Relaxed structures: Fm-3m Pt(111) on C2/m CoGe(100)

8 cells of Pt(111) on 3 of CoGe(100), with [1-21] along [001]; the film is strained by +0.9% and −0.2% in the plane and −0.3% along its normal. The learned potential PET-MAD placed the film on the substrate, for up to three pairs of terminations. DFT then relaxed up to 6 Å on each side of the interface, with the rest of the substrate held and the rest of the film rigid, and the same atoms of each slab alone.

The strained slab of Fm-3m Pt(111) alone (Pt48), relaxed in r2SCAN+rVV10:
48
Lattice="0 4.8611 0 -11.112 0 0 0 0 25.6" pbc="T T F"
Pt -10.146 0.029 7.195
Pt -7.368 0.029 7.195
Pt -4.59 0.029 7.195
Pt -1.812 0.029 7.195
Pt -8.757 2.46 7.195
Pt -5.979 2.46 7.195
Pt -3.201 2.46 7.195
Pt -0.423 2.46 7.195
Pt -8.758 0.853 9.464
Pt -5.98 0.853 9.464
Pt -3.202 0.853 9.464
Pt -0.424 0.853 9.464
Pt -10.147 3.284 9.464
Pt -7.369 3.284 9.464
Pt -4.591 3.284 9.464
Pt -1.813 3.284 9.464
Pt -10.146 1.675 11.695
Pt -7.368 1.675 11.695
Pt -4.59 1.675 11.695
Pt -1.812 1.675 11.695
Pt -8.757 4.105 11.695
Pt -5.979 4.105 11.695
Pt -3.201 4.105 11.695
Pt -0.423 4.105 11.695
Pt -10.146 0.06 13.919
Pt -7.368 0.06 13.919
Pt -4.59 0.06 13.919
Pt -1.812 0.06 13.919
Pt -8.757 2.491 13.919
Pt -5.979 2.491 13.919
Pt -3.201 2.491 13.919
Pt -0.423 2.491 13.919
Pt -8.756 0.872 16.16
Pt -5.978 0.872 16.16
Pt -3.2 0.872 16.16
Pt -0.422 0.872 16.16
Pt -10.145 3.303 16.16
Pt -7.367 3.303 16.16
Pt -4.589 3.303 16.16
Pt -1.811 3.303 16.16
Pt -10.144 1.681 18.441
Pt -7.366 1.681 18.441
Pt -4.588 1.681 18.441
Pt -1.81 1.681 18.441
Pt -8.755 4.111 18.441
Pt -5.977 4.111 18.441
Pt -3.199 4.111 18.441
Pt -0.421 4.111 18.441

The interface (Co36Ge36Pt48), relaxed in r2SCAN+rVV10:
120
Lattice="0 4.8611 0 -11.112 0 0 0 0 43.2" pbc="T T F"
Ge -9.264 3.108 7.246
Ge -5.559 3.108 7.246
Ge -1.855 3.108 7.246
Co -9.264 0.704 7.526
Co -5.56 0.704 7.526
Co -1.856 0.704 7.526
Co -7.413 4.099 8.467
Co -3.709 4.099 8.467
Co -0.005 4.099 8.467
Ge -7.412 1.676 8.624
Ge -3.708 1.676 8.624
Ge -0.004 1.676 8.624
Ge -9.263 4.182 9.931
Ge -5.559 4.182 9.931
Ge -1.855 4.182 9.931
Co -7.41 0.507 10.718
Co -3.706 0.507 10.718
Co -0.002 0.507 10.718
Co -7.41 2.938 10.727
Co -3.706 2.938 10.727
Co -0.002 2.938 10.727
Ge -9.262 1.703 11.505
Ge -5.558 1.703 11.505
Ge -1.854 1.703 11.505
Ge -7.408 4.174 12.809
Ge -3.704 4.174 12.809
Ge 0 4.174 12.809
Co -7.408 1.733 12.953
Co -3.704 1.733 12.953
Co 0 1.733 12.953
Co -9.26 0.246 14.174
Co -5.556 0.246 14.174
Co -1.852 0.246 14.174
Ge -9.26 2.667 14.317
Ge -5.556 2.667 14.317
Ge -1.852 2.667 14.317
Ge -7.408 0.273 15.615
Ge -3.704 0.273 15.615
Ge 0 0.273 15.615
Co -9.26 1.47 16.412
Co -5.556 1.47 16.412
Co -1.852 1.47 16.412
Co -9.26 3.901 16.412
Co -5.556 3.901 16.412
Co -1.852 3.901 16.412
Ge -7.408 2.667 17.208
Ge -3.704 2.667 17.208
Ge 0 2.667 17.208
Ge -9.233 0.28 18.494
Ge -5.582 0.279 18.494
Ge -1.851 0.272 18.487
Co -9.257 2.709 18.648
Co -5.56 2.709 18.648
Co -1.85 2.697 18.672
Co -11.079 1.224 19.819
Co -3.733 1.228 19.813
Co -7.411 1.244 19.863
Ge -7.408 3.597 20.027
Ge -11.097 3.672 20.01
Ge -3.717 3.665 20.011
Ge -1.851 1.31 21.192
Ge -9.241 1.281 21.305
Ge -5.572 1.283 21.288
Co -11.098 2.45 22.037
Co -7.408 4.825 21.984
Co -3.652 0.087 22.079
Co -0.051 0.098 22.107
Co -3.721 2.437 22.053
Co -7.397 2.322 22.35
Ge -1.853 3.588 22.745
Ge -9.278 3.74 22.716
Ge -5.533 3.761 22.72
Pt -10.173 0.143 24.647
Pt -7.367 0.083 24.564
Pt -4.551 0.135 24.64
Pt -3.223 2.533 24.63
Pt -0.397 2.541 24.619
Pt -1.802 0.21 24.65
Pt -8.726 2.466 24.705
Pt -6.004 2.458 24.701
Pt -1.808 3.37 26.946
Pt -8.753 0.905 26.959
Pt -5.973 0.902 26.958
Pt -3.192 0.932 26.953
Pt -0.423 0.938 26.956
Pt -10.14 3.355 26.958
Pt -7.362 3.358 26.97
Pt -4.589 3.352 26.957
Pt -7.363 1.745 29.213
Pt -10.142 1.757 29.211
Pt -4.584 1.755 29.21
Pt -1.808 1.77 29.213
Pt -8.755 4.18 29.219
Pt -5.971 4.178 29.219
Pt -3.193 4.195 29.211
Pt -0.421 4.197 29.211
Pt -10.14 0.154 31.448
Pt -7.362 0.154 31.448
Pt -4.584 0.154 31.448
Pt -1.806 0.154 31.448
Pt -8.751 2.584 31.448
Pt -5.973 2.584 31.448
Pt -3.195 2.584 31.448
Pt -0.417 2.584 31.448
Pt -8.75 0.966 33.689
Pt -5.972 0.966 33.689
Pt -3.194 0.966 33.689
Pt -0.416 0.966 33.689
Pt -10.139 3.397 33.689
Pt -7.361 3.397 33.689
Pt -4.583 3.397 33.689
Pt -1.805 3.397 33.689
Pt -10.138 1.774 35.969
Pt -7.36 1.774 35.969
Pt -4.582 1.774 35.969
Pt -1.804 1.774 35.969
Pt -8.749 4.205 35.969
Pt -5.971 4.205 35.969
Pt -3.193 4.205 35.969
Pt -0.415 4.205 35.969
